Relaxed structures from a DFT study of the reaction OH* + MeSO3H → O3SMe* + H2O (surface group's replacement) on hydroxylated α-Al2O3(0001), with 15.3 bridging OH per nm²

They can include metastable forms and reference structures, such as a clean host or a free molecule. Learned potentials proposed many of the starting structures, and made any amorphous part.

A slab (Al49CH23O86S), relaxed in r2SCAN+rVV10 with the first 35 atoms held:
160
Lattice="12.5758 0 0 -6.2879 10.891 0 0 0 25" pbc="T T F"
Al 0.001 0 6
Al 8.085 1.556 6
Al 3.594 3.112 6
Al -0.897 4.668 6
Al 7.187 6.224 6
Al 2.696 7.78 6
Al -1.796 9.335 6
O 11.002 0.59 6.137
O 1.299 1.069 6.137
O 3.871 1.453 6.137
O 6.511 2.146 6.137
O 9.383 2.625 6.137
O -0.621 3.009 6.137
O 2.019 3.702 6.137
O 4.892 4.181 6.137
O 7.464 4.565 6.137
O -2.472 5.258 6.137
O 0.401 5.737 6.137
O 2.972 6.121 6.137
O 5.612 6.814 6.137
O -4.091 7.293 6.137
O -1.519 7.677 6.137
O 1.121 8.369 6.137
O 3.994 8.848 6.137
O 6.565 9.233 6.137
O -3.37 9.925 6.137
O -0.498 10.404 6.137
O 2.074 10.788 6.137
Al 5.39 1.038 7.002
Al 0.899 2.594 7.002
Al 8.984 4.149 7.002
Al 4.492 5.705 7.002
Al 0.001 7.261 7.002
Al -4.49 8.817 7.002
Al 3.594 10.373 7.002
Al 2.696 0.517 7.278
Al 10.778 2.074 7.279
Al 6.291 3.631 7.281
Al 1.797 5.188 7.279
Al -2.695 6.744 7.282
Al 5.391 8.299 7.284
Al 0.898 9.857 7.281
O 4.276 0.067 8.278
O 6.79 0.562 8.277
O 9.599 0.935 8.277
O -0.215 1.62 8.28
O 2.299 2.11 8.268
O 5.11 2.489 8.275
O 7.871 3.179 8.28
O 10.383 3.671 8.276
O 0.616 4.047 8.28
O 3.374 4.736 8.29
O 5.889 5.227 8.276
O 8.702 5.601 8.279
O -1.109 6.288 8.282
O 1.402 6.785 8.283
O 4.199 7.15 8.291
O 6.969 7.845 8.278
O -3.092 8.34 8.274
O -0.279 8.712 8.283
O 2.474 9.404 8.282
O 4.99 9.894 8.276
O -4.776 10.268 8.277
Al 3.602 3.099 9.141
Al -0.901 4.664 9.148
Al 8.089 1.558 9.156
Al 7.187 6.224 9.151
Al 2.69 7.79 9.156
Al -1.798 9.337 9.155
Al 6.287 10.882 9.154
Al 5.398 1.037 9.614
Al 0.887 2.573 9.594
Al 8.983 4.154 9.613
Al 4.491 5.71 9.617
Al -0.004 7.276 9.614
Al -4.493 8.82 9.612
Al 3.591 10.38 9.616
O 2.216 3.551 10.431
O 8.359 0.132 10.458
O 11.19 0.484 10.465
O 1.115 0.962 10.463
O 3.879 1.677 10.463
O 6.7 2.043 10.467
O 9.205 2.529 10.469
O -0.613 3.244 10.458
O 4.707 4.077 10.464
O 7.466 4.793 10.461
O -2.278 5.152 10.467
O 0.235 5.653 10.48
O 2.932 6.343 10.508
O 5.798 6.703 10.461
O 8.299 7.19 10.46
O -1.529 7.899 10.453
O 1.31 8.244 10.497
O 3.812 8.739 10.45
O 6.563 9.457 10.461
O -3.185 9.816 10.463
O -0.683 10.3 10.46
Al 1.817 5.098 11.281
Al 2.7 0.52 11.382
Al 10.791 2.086 11.388
Al 6.3 3.637 11.392
Al -2.701 6.753 11.385
Al 5.401 8.298 11.405
Al 0.896 9.869 11.403
Al 12.556 0.016 11.729
Al 8.07 1.583 11.732
Al 3.597 3.128 11.72
Al -0.916 4.713 11.727
Al 7.165 6.249 11.723
Al 2.705 7.839 11.735
Al -1.812 9.364 11.731
O 0.66 4.296 12.508
O 4.236 7.327 12.527
O -0.273 8.902 12.536
O 4.062 0.001 12.619
O 6.928 0.466 12.599
O 9.62 1.119 12.563
O -0.407 1.551 12.622
O 2.443 2.024 12.607
H 0.374 2.128 12.626
O 5.12 2.669 12.575
O 7.668 3.108 12.628
O -2.014 3.572 12.618
O 3.138 4.676 12.574
O 6.036 5.119 12.598
H 3.867 5.318 12.624
O 8.709 5.769 12.563
O -1.323 6.233 12.625
H -0.623 6.905 12.629
O 6.778 7.771 12.62
O -2.945 8.233 12.606
H 7.533 8.383 12.644
O 2.296 9.373 12.587
O 5.133 9.788 12.594
H 3.039 9.997 12.629
O -4.76 10.446 12.558
H 4.832 0.594 12.652
H 8.412 3.732 12.656
O 1.62 6.876 13.014
H 2.833 1.712 13.428
H -1.635 3.269 13.446
H 0.967 4.325 13.409
H 7.225 0.155 13.458
H 9.78 1.321 13.485
H 5.311 2.89 13.485
H 6.39 4.86 13.451
H 8.872 6.028 13.47
H 4.266 7.449 13.483
H -2.577 7.975 13.455
H -0.038 8.857 13.475
H 5.416 9.499 13.465
H -4.58 10.635 13.478
S 1.691 7.144 14.511
O 0.673 8.094 14.913
H 1.961 4.851 14.976
H 0.213 5.363 14.963
O 3.037 7.426 14.954
C 1.231 5.61 15.262
H 1.272 5.779 16.336

A slab (Al49CH25O87S), relaxed in r2SCAN+rVV10 with the first 35 atoms held:
163
Lattice="12.5758 0 0 -6.2879 10.891 0 0 0 25" pbc="T T F"
Al 0.001 0 6
Al 8.085 1.556 6
Al 3.594 3.112 6
Al -0.897 4.668 6
Al 7.187 6.224 6
Al 2.696 7.78 6
Al -1.796 9.335 6
O 11.002 0.59 6.137
O 1.299 1.069 6.137
O 3.871 1.453 6.137
O 6.511 2.146 6.137
O 9.383 2.625 6.137
O -0.621 3.009 6.137
O 2.019 3.702 6.137
O 4.892 4.181 6.137
O 7.464 4.565 6.137
O -2.472 5.258 6.137
O 0.401 5.737 6.137
O 2.972 6.121 6.137
O 5.612 6.814 6.137
O -4.091 7.293 6.137
O -1.519 7.677 6.137
O 1.121 8.369 6.137
O 3.994 8.848 6.137
O 6.565 9.233 6.137
O -3.37 9.925 6.137
O -0.498 10.404 6.137
O 2.074 10.789 6.137
Al 5.391 1.038 7.002
Al 0.899 2.594 7.002
Al 8.984 4.149 7.002
Al 4.492 5.705 7.002
Al 0.001 7.261 7.002
Al -4.491 8.817 7.002
Al 3.594 10.373 7.002
Al 2.696 0.517 7.28
Al 10.778 2.074 7.279
Al 6.291 3.631 7.282
Al 1.797 5.187 7.278
Al -2.696 6.743 7.28
Al 5.392 8.299 7.283
Al 0.899 9.857 7.282
O 4.279 0.067 8.281
O 6.791 0.561 8.281
O 9.598 0.933 8.281
O -0.215 1.618 8.279
O 2.299 2.112 8.273
O 5.109 2.49 8.278
O 7.869 3.177 8.282
O 10.382 3.666 8.267
O 0.616 4.044 8.275
O 3.373 4.737 8.293
O 5.887 5.227 8.28
O 8.696 5.6 8.274
O -1.109 6.291 8.27
O 1.406 6.789 8.281
O 4.201 7.152 8.292
O 6.967 7.844 8.278
O -3.093 8.341 8.273
O -0.276 8.714 8.282
O 2.476 9.403 8.287
O 4.99 9.894 8.279
O -4.776 10.268 8.275
Al 3.601 3.099 9.145
Al -0.905 4.665 9.134
Al 8.088 1.557 9.16
Al 7.188 6.223 9.156
Al 2.692 7.789 9.154
Al -1.797 9.336 9.157
Al 6.29 10.884 9.155
Al 5.396 1.033 9.618
Al 0.885 2.574 9.598
Al 8.98 4.148 9.612
Al 4.493 5.709 9.616
Al -0.005 7.276 9.605
Al -4.489 8.821 9.609
Al 3.595 10.387 9.618
O 2.208 3.561 10.449
O -2.282 5.148 10.431
O 0.24 5.644 10.438
O -1.531 7.906 10.438
O 8.362 0.125 10.472
O 11.19 0.486 10.473
O 1.118 0.961 10.461
O 3.876 1.678 10.465
O 6.698 2.038 10.471
O 9.203 2.524 10.472
O -0.615 3.24 10.455
O 4.7 4.079 10.474
O 7.462 4.79 10.465
O 2.948 6.348 10.515
O 5.796 6.702 10.47
O 8.292 7.186 10.455
O 1.312 8.244 10.508
O 3.817 8.745 10.463
O 6.568 9.461 10.456
O -3.184 9.816 10.462
O -0.68 10.297 10.472
Al 1.789 5.112 11.283
Al 2.703 0.516 11.391
Al 10.791 2.09 11.416
Al 6.297 3.633 11.394
Al -2.709 6.744 11.372
Al 5.422 8.306 11.388
Al 0.894 9.868 11.41
Al -0.014 0.033 11.728
Al 8.071 1.584 11.736
Al 3.581 3.123 11.728
Al -0.915 4.704 11.694
Al 7.179 6.243 11.739
Al 2.721 7.851 11.728
Al -1.826 9.344 11.737
O 0.645 4.312 12.542
O -1.309 6.247 12.51
H -0.672 6.973 12.526
O -0.266 8.86 12.546
O 6.927 0.457 12.606
O 9.611 1.118 12.586
O -0.413 1.552 12.625
O 2.44 2.018 12.6
O 5.113 2.673 12.576
O 7.663 3.108 12.629
O -2.026 3.59 12.597
O 3.173 4.707 12.593
O 6.032 5.12 12.607
H 3.979 5.257 12.558
O 8.719 5.769 12.569
O 4.243 7.338 12.563
O 6.778 7.772 12.62
O -2.946 8.217 12.601
O 2.282 9.347 12.628
O 5.151 9.786 12.603
O -4.759 10.445 12.559
O -2.219 10.878 12.623
H 4.832 0.587 12.652
H 0.34 2.163 12.675
H 8.407 3.735 12.658
H 7.551 8.363 12.655
H 3.017 9.983 12.672
O 1.704 6.74 12.931
H 2.293 6.07 13.342
H 5.526 9.516 13.445
H 7.242 0.169 13.466
H 9.78 1.388 13.489
H 2.775 1.745 13.457
H 5.303 2.877 13.49
H -1.708 3.456 13.496
H 0.62 4.541 13.482
H 6.4 4.854 13.453
H 8.977 5.983 13.471
H 4.421 7.576 13.472
H -2.661 7.918 13.479
H -0.155 8.879 13.502
H -4.564 10.618 13.478
H 1.033 7.035 13.657
O 0.166 7.388 14.836
O -0.468 5.041 15.068
O -2.198 6.809 15.149
S -0.818 6.417 15.405
C -0.593 6.568 17.158
H 0.433 6.304 17.4
H -0.805 7.596 17.445
H -1.289 5.887 17.642

A slab (Al49CH25O87S), relaxed in r2SCAN+rVV10 with the first 35 atoms held:
163
Lattice="12.5758 0 0 -6.2879 10.891 0 0 0 25" pbc="T T F"
Al 0.001 0 6
Al 8.085 1.556 6
Al 3.594 3.112 6
Al -0.897 4.668 6
Al 7.187 6.224 6
Al 2.696 7.78 6
Al -1.796 9.335 6
O 11.002 0.59 6.137
O 1.299 1.069 6.137
O 3.871 1.453 6.137
O 6.511 2.146 6.137
O 9.383 2.625 6.137
O -0.621 3.009 6.137
O 2.019 3.702 6.137
O 4.892 4.181 6.137
O 7.464 4.565 6.137
O -2.472 5.258 6.137
O 0.401 5.737 6.137
O 2.972 6.121 6.137
O 5.612 6.814 6.137
O -4.091 7.293 6.137
O -1.519 7.677 6.137
O 1.121 8.369 6.137
O 3.994 8.848 6.137
O 6.565 9.233 6.137
O -3.37 9.925 6.137
O -0.498 10.404 6.137
O 2.074 10.789 6.137
Al 5.391 1.038 7.002
Al 0.899 2.594 7.002
Al 8.984 4.149 7.002
Al 4.492 5.705 7.002
Al 0.001 7.261 7.002
Al -4.491 8.817 7.002
Al 3.594 10.373 7.002
Al 2.695 0.52 7.282
Al 10.781 2.075 7.279
Al 6.288 3.632 7.282
Al 1.797 5.186 7.281
Al -2.696 6.742 7.28
Al 5.391 8.298 7.281
Al 0.899 9.855 7.281
O 4.28 0.065 8.286
O 6.789 0.558 8.284
O 9.598 0.931 8.277
O -0.216 1.619 8.278
O 2.298 2.115 8.278
O 5.107 2.489 8.281
O 7.867 3.176 8.281
O 10.381 3.669 8.271
O 0.613 4.043 8.273
O 3.376 4.734 8.282
O 5.889 5.226 8.279
O 8.696 5.6 8.275
O -1.116 6.294 8.277
O 1.399 6.788 8.278
O 4.208 7.156 8.279
O 6.97 7.845 8.28
O -3.09 8.337 8.28
O -0.283 8.716 8.282
O 2.477 9.4 8.283
O 4.992 9.893 8.278
O -4.774 10.267 8.277
Al 8.089 1.556 9.15
Al -0.9 4.667 9.141
Al 2.7 7.776 9.15
Al 3.593 3.111 9.153
Al 7.186 6.221 9.155
Al -1.795 9.334 9.151
Al -6.285 10.89 9.151
Al 5.388 1.041 9.616
Al 0.893 2.594 9.61
Al 8.978 4.151 9.609
Al 4.488 5.706 9.616
Al -0.002 7.258 9.606
Al -4.496 8.815 9.612
Al 3.597 10.372 9.608
O -2.292 5.146 10.447
O 0.216 5.623 10.443
O 8.367 0.126 10.462
O 11.184 0.476 10.468
O 1.109 0.963 10.461
O 3.868 1.678 10.465
O 6.694 2.032 10.476
O 9.197 2.52 10.464
O -0.63 3.225 10.455
O 2.198 3.59 10.467
O 4.704 4.077 10.469
O 7.463 4.788 10.466
O 2.961 6.347 10.464
O 5.797 6.698 10.469
O 8.3 7.184 10.46
O -1.507 7.915 10.478
O 1.286 8.264 10.483
O 3.804 8.74 10.463
O 6.562 9.455 10.461
O -3.185 9.82 10.459
O -0.675 10.302 10.498
Al 2.685 0.525 11.385
Al 10.781 2.069 11.396
Al 6.288 3.635 11.393
Al 1.784 5.177 11.401
Al -2.692 6.741 11.389
Al 5.395 8.291 11.389
Al 0.926 9.866 11.369
Al 12.55 0.019 11.724
Al 8.068 1.593 11.721
Al 3.567 3.142 11.726
Al -0.931 4.665 11.698
Al 7.18 6.242 11.735
Al 2.678 7.791 11.719
Al -1.847 9.351 11.719
O -1.286 6.223 12.549
H -0.46 6.726 12.483
O 6.978 0.437 12.645
H 4.77 0.663 12.625
O 9.601 1.101 12.573
O -0.428 1.538 12.624
O 2.434 2.009 12.596
O 5.109 2.65 12.57
O 7.661 3.104 12.629
O 10.517 3.558 12.597
O 0.6 4.226 12.572
O 3.16 4.663 12.623
O 6.046 5.112 12.613
O 8.727 5.777 12.578
O 1.499 6.69 12.568
O 4.211 7.316 12.566
O 6.763 7.766 12.624
O -2.961 8.225 12.585
H 7.522 8.374 12.648
O 2.275 9.316 12.615
O 5.134 9.775 12.605
H 3.04 9.918 12.641
O -4.771 10.438 12.562
O -2.228 10.89 12.622
H 0.316 2.164 12.663
H 8.411 3.724 12.656
H 3.902 5.29 12.653
O -0.333 8.991 12.763
H -0.342 9.77 13.337
H 7.493 0.147 13.405
H 6.433 4.837 13.448
H 5.517 9.493 13.439
H 9.783 1.381 13.47
H 2.776 1.75 13.454
H 5.279 2.905 13.477
H -1.699 3.362 13.466
H 0.647 4.501 13.492
H 8.939 6.012 13.486
H 1.727 6.467 13.473
H 4.377 7.546 13.479
H -2.707 7.959 13.477
H -4.597 10.669 13.474
H -0.172 8.084 13.894
O 0.031 7.673 14.853
O -0.502 5.301 15.232
O -2.325 6.984 15.151
S -0.953 6.65 15.465
C -0.7 6.998 17.179
H 0.353 6.852 17.41
H -1.008 8.021 17.38
H -1.312 6.293 17.738

A slab (Al49CH25O87S), relaxed in r2SCAN+rVV10 with the first 35 atoms held:
163
Lattice="12.5758 0 0 -6.2879 10.891 0 0 0 25" pbc="T T F"
Al 0.001 0 6
Al 8.085 1.556 6
Al 3.594 3.112 6
Al -0.897 4.668 6
Al 7.187 6.224 6
Al 2.696 7.78 6
Al -1.796 9.335 6
O 11.002 0.59 6.137
O 1.299 1.069 6.137
O 3.871 1.453 6.137
O 6.511 2.146 6.137
O 9.383 2.625 6.137
O -0.621 3.009 6.137
O 2.019 3.702 6.137
O 4.892 4.181 6.137
O 7.464 4.565 6.137
O -2.472 5.258 6.137
O 0.401 5.737 6.137
O 2.972 6.121 6.137
O 5.612 6.814 6.137
O -4.091 7.293 6.137
O -1.519 7.677 6.137
O 1.121 8.369 6.137
O 3.994 8.848 6.137
O 6.565 9.233 6.137
O -3.37 9.925 6.137
O -0.498 10.404 6.137
O 2.074 10.789 6.137
Al 5.391 1.038 7.002
Al 0.899 2.594 7.002
Al 8.984 4.149 7.002
Al 4.492 5.705 7.002
Al 0.001 7.261 7.002
Al -4.491 8.817 7.002
Al 3.594 10.373 7.002
Al 2.695 0.519 7.28
Al 10.78 2.075 7.281
Al 6.289 3.631 7.281
Al 1.797 5.187 7.281
Al -2.695 6.742 7.28
Al 5.39 8.299 7.282
Al 0.899 9.855 7.281
O 4.276 0.065 8.279
O 6.789 0.559 8.278
O 9.597 0.933 8.279
O -0.216 1.622 8.28
O 2.298 2.114 8.274
O 5.107 2.488 8.277
O 7.869 3.177 8.281
O 10.381 3.671 8.277
O 0.614 4.047 8.279
O 3.377 4.735 8.282
O 5.89 5.227 8.276
O 8.7 5.6 8.278
O -1.114 6.288 8.281
O 1.4 6.784 8.281
O 4.206 7.155 8.282
O 6.97 7.845 8.279
O -3.092 8.338 8.276
O -0.281 8.711 8.281
O 2.477 9.4 8.284
O 4.991 9.895 8.278
O -4.775 10.268 8.277
Al 3.596 3.108 9.147
Al 7.187 6.222 9.148
Al -1.796 9.335 9.149
Al 8.086 1.554 9.154
Al -0.9 4.665 9.15
Al 2.696 7.78 9.155
Al -6.286 10.89 9.152
Al 5.389 1.037 9.612
Al 0.895 2.59 9.608
Al 8.98 4.149 9.612
Al 4.489 5.705 9.612
Al -0.002 7.266 9.609
Al -4.494 8.82 9.609
Al 3.592 10.376 9.614
O 8.361 0.122 10.464
O 11.187 0.482 10.467
O 1.114 0.963 10.463
O 3.869 1.674 10.461
O 6.696 2.033 10.468
O 9.199 2.522 10.469
O -0.62 3.238 10.46
O 2.206 3.585 10.455
O 4.708 4.073 10.46
O 7.461 4.789 10.464
O -2.288 5.144 10.469
O 0.219 5.643 10.47
O 2.965 6.345 10.477
O 5.795 6.704 10.464
O 8.296 7.188 10.46
O -1.525 7.898 10.46
O 1.304 8.247 10.49
O 3.81 8.743 10.464
O 6.565 9.459 10.461
O -3.186 9.814 10.463
O -0.681 10.297 10.464
Al 2.697 0.517 11.393
Al 10.783 2.08 11.391
Al 6.29 3.627 11.389
Al 1.795 5.166 11.362
Al -2.706 6.738 11.379
Al 5.4 8.304 11.39
Al 0.903 9.856 11.393
Al 12.557 0.027 11.724
Al 8.064 1.577 11.728
Al 3.574 3.124 11.717
Al -0.905 4.69 11.725
Al 7.157 6.243 11.717
Al 2.694 7.809 11.731
Al -1.819 9.356 11.714
O 6.936 0.442 12.608
O 9.608 1.109 12.57
O -0.417 1.552 12.622
O 2.438 2.006 12.595
H 0.339 2.164 12.649
O 5.112 2.655 12.564
O 7.658 3.099 12.628
O -2.026 3.566 12.625
O 0.639 4.249 12.562
O 3.191 4.666 12.599
O 6.027 5.114 12.599
H 3.976 5.242 12.602
O 8.695 5.77 12.575
O -1.329 6.222 12.611
H -0.636 6.9 12.596
O 4.235 7.333 12.563
O 6.771 7.768 12.622
O -2.948 8.226 12.602
H 7.524 8.382 12.644
O -0.277 8.867 12.565
O 2.274 9.327 12.622
O 5.141 9.788 12.603
O -4.767 10.437 12.566
O -2.219 10.872 12.623
H 4.818 0.601 12.654
H 8.407 3.717 12.663
O 1.636 6.673 12.74
H 3.023 9.946 12.659
H 2.212 6.161 13.333
H -1.61 3.259 13.435
H 6.387 4.844 13.447
H -2.569 7.969 13.446
H 5.506 9.516 13.448
H 7.302 0.163 13.451
H 9.773 1.351 13.481
H 2.773 1.765 13.461
H 5.277 2.885 13.478
H 0.805 4.478 13.487
H 8.819 6.082 13.471
H 4.398 7.557 13.479
H -0.155 9.123 13.482
H -4.595 10.677 13.477
H 0.888 7.221 13.953
H -1.62 5.72 14.815
O 0.516 7.506 14.877
O 1.092 5.16 15.24
C -1.324 5.934 15.843
S 0.408 6.283 15.844
H -1.846 6.803 16.24
H -1.475 5.076 16.496
O 0.791 6.705 17.151

A slab (Al49CH25O87S), relaxed in r2SCAN+rVV10 with the first 35 atoms held:
163
Lattice="12.5758 0 0 -6.2879 10.891 0 0 0 25" pbc="T T F"
Al 0.001 0 6
Al 8.085 1.556 6
Al 3.594 3.112 6
Al -0.897 4.668 6
Al 7.187 6.224 6
Al 2.696 7.78 6
Al -1.796 9.335 6
O 11.002 0.59 6.137
O 1.299 1.069 6.137
O 3.871 1.453 6.137
O 6.511 2.146 6.137
O 9.383 2.625 6.137
O -0.621 3.009 6.137
O 2.019 3.702 6.137
O 4.892 4.181 6.137
O 7.464 4.565 6.137
O -2.472 5.258 6.137
O 0.401 5.737 6.137
O 2.972 6.121 6.137
O 5.612 6.814 6.137
O -4.091 7.293 6.137
O -1.519 7.677 6.137
O 1.121 8.369 6.137
O 3.994 8.848 6.137
O 6.565 9.233 6.137
O -3.37 9.925 6.137
O -0.498 10.404 6.137
O 2.074 10.788 6.137
Al 5.39 1.038 7.002
Al 0.899 2.594 7.002
Al 8.984 4.149 7.002
Al 4.492 5.705 7.002
Al 0.001 7.261 7.002
Al -4.49 8.817 7.002
Al 3.594 10.373 7.002
Al 2.695 0.517 7.281
Al 10.78 2.074 7.282
Al 6.292 3.631 7.279
Al 1.795 5.189 7.279
Al -2.695 6.743 7.28
Al 5.39 8.299 7.283
Al 0.9 9.854 7.281
O 4.276 0.066 8.28
O 6.79 0.559 8.278
O 9.6 0.932 8.279
O -0.214 1.621 8.283
O 2.298 2.118 8.28
O 5.109 2.49 8.276
O 7.869 3.176 8.281
O 10.382 3.669 8.276
O 0.617 4.044 8.282
O 3.377 4.733 8.279
O 5.889 5.225 8.28
O 8.698 5.599 8.278
O -1.117 6.29 8.274
O 1.401 6.782 8.277
O 4.205 7.154 8.283
O 6.969 7.845 8.281
O -3.094 8.34 8.277
O -0.285 8.713 8.277
O 2.481 9.4 8.28
O 4.993 9.893 8.281
O -4.775 10.27 8.28
Al 3.598 3.112 9.128
Al -0.903 4.668 9.148
Al 0.002 -0.001 9.156
Al 8.09 1.553 9.154
Al 7.189 6.222 9.153
Al 2.693 7.781 9.157
Al -1.798 9.334 9.153
Al 5.397 1.03 9.609
Al 0.896 2.596 9.616
Al 8.979 4.147 9.614
Al 4.492 5.708 9.607
Al -0.007 7.271 9.606
Al -4.494 8.817 9.614
Al 3.594 10.369 9.617
O 3.866 1.669 10.449
O 0.196 5.633 10.439
O 8.362 0.118 10.464
O 11.189 0.478 10.472
O 1.118 0.969 10.473
O 6.696 2.032 10.467
O 9.199 2.517 10.467
O -0.62 3.232 10.466
O 2.213 3.605 10.484
O 4.706 4.074 10.471
O 7.46 4.787 10.465
O -2.291 5.141 10.463
O 2.971 6.323 10.477
O 5.796 6.7 10.469
O 8.298 7.185 10.464
O -1.525 7.901 10.458
O 1.311 8.256 10.458
O 3.809 8.734 10.472
O 6.566 9.458 10.468
O -3.188 9.813 10.468
O -0.682 10.296 10.465
Al 2.695 0.509 11.4
Al 10.782 2.073 11.396
Al 6.306 3.627 11.397
Al 1.741 5.206 11.357
Al -2.692 6.737 11.388
Al 5.396 8.297 11.396
Al 0.903 9.847 11.392
Al 12.554 0.022 11.732
Al 8.066 1.571 11.727
Al 3.602 3.084 11.666
Al -0.919 4.681 11.725
Al 7.169 6.244 11.725
Al 2.676 7.792 11.739
Al -1.816 9.351 11.726
O 6.934 0.442 12.604
O 9.607 1.098 12.571
O -0.418 1.546 12.633
O 2.463 2.031 12.606
O 5.119 2.657 12.56
O 7.665 3.096 12.625
O -2.043 3.555 12.611
O 0.639 4.244 12.574
O 3.283 4.674 12.644
O 6.027 5.116 12.601
H 4.031 5.322 12.602
O 8.706 5.763 12.565
O -1.324 6.209 12.61
O 1.55 6.652 12.562
H -0.577 6.83 12.639
O 4.223 7.304 12.571
O 6.767 7.764 12.626
O -2.947 8.222 12.605
O -0.275 8.874 12.563
O 2.271 9.315 12.628
O 5.14 9.776 12.61
O -4.766 10.448 12.576
O -2.22 10.876 12.622
H 4.826 0.592 12.655
H 0.328 2.17 12.653
H 8.417 3.711 12.657
H 7.524 8.373 12.656
H 3.023 9.931 12.661
H -2.578 7.946 13.447
H 7.293 0.169 13.452
H 9.771 1.342 13.481
H 2.82 1.8 13.468
H 5.259 2.846 13.489
H -1.668 3.297 13.457
H 0.734 4.594 13.478
H 6.356 4.856 13.465
H 8.884 5.988 13.477
H 1.608 6.438 13.504
H 4.367 7.522 13.493
H -0.097 9.085 13.48
H 5.503 9.498 13.454
H -4.587 10.678 13.488
H 3.173 4.408 13.685
O 3.218 3.95 14.964
O 1.256 5.376 15.024
H 0.787 2.645 15.399
S 2.143 4.529 15.837
C 1.168 3.122 16.302
H 1.802 2.438 16.863
H 0.35 3.474 16.927
O 2.656 5.135 17.03
